Relaxed crystal structures

VF3 (R-3c), relaxed in HSE06+D3:
{"group": "R-3c", "cell": {"a": 5.055, "c": 13.44}, "sites": [["V", "6b", 0, 0, 0], ["F", "18e", 0.6163, 0, 0.25]]}

VF4 (Cmce), relaxed in r2SCAN+U+rVV10:
{"group": "Cmce", "cell": {"a": 5.495, "b": 9.395, "c": 4.725}, "sites": [["V", "4a", 0, 0, 0], ["F", "8e", 0.25, -0.0693, 0.25], ["F", "8f", 0, 0.1605, 0.1789]]}

VF4 (Cmce), relaxed in r2SCAN+U+rVV10:
{"group": "Cmce", "cell": {"a": 8.364, "b": 5.335, "c": 5.335}, "sites": [["V", "4a", 0, 0, 0], ["F", "8f", 0, 0.2978, 0.2022], ["F", "8d", 0.2069, 0, 0]]}

VF4 (Cmme), relaxed in r2SCAN+U+rVV10:
{"group": "Cmme", "cell": {"a": 7.67, "b": 7.416, "c": 5.975}, "sites": [["V", "4c", 0, 0, 0], ["F", "4a", 0.25, 0, 0], ["F", "4g", 0, 0.25, 0.0874], ["F", "8m", 0, -0.0622, 0.2782]]}

VF3 (Imma), relaxed in r2SCAN+U+rVV10:
{"group": "Imma", "cell": {"a": 5.452, "b": 7.388, "c": 5.15}, "sites": [["V", "4a", 0, 0, 0], ["F", "4e", 0, 0.25, 0.1239], ["F", "8g", 0.25, -0.0592, 0.25]]}
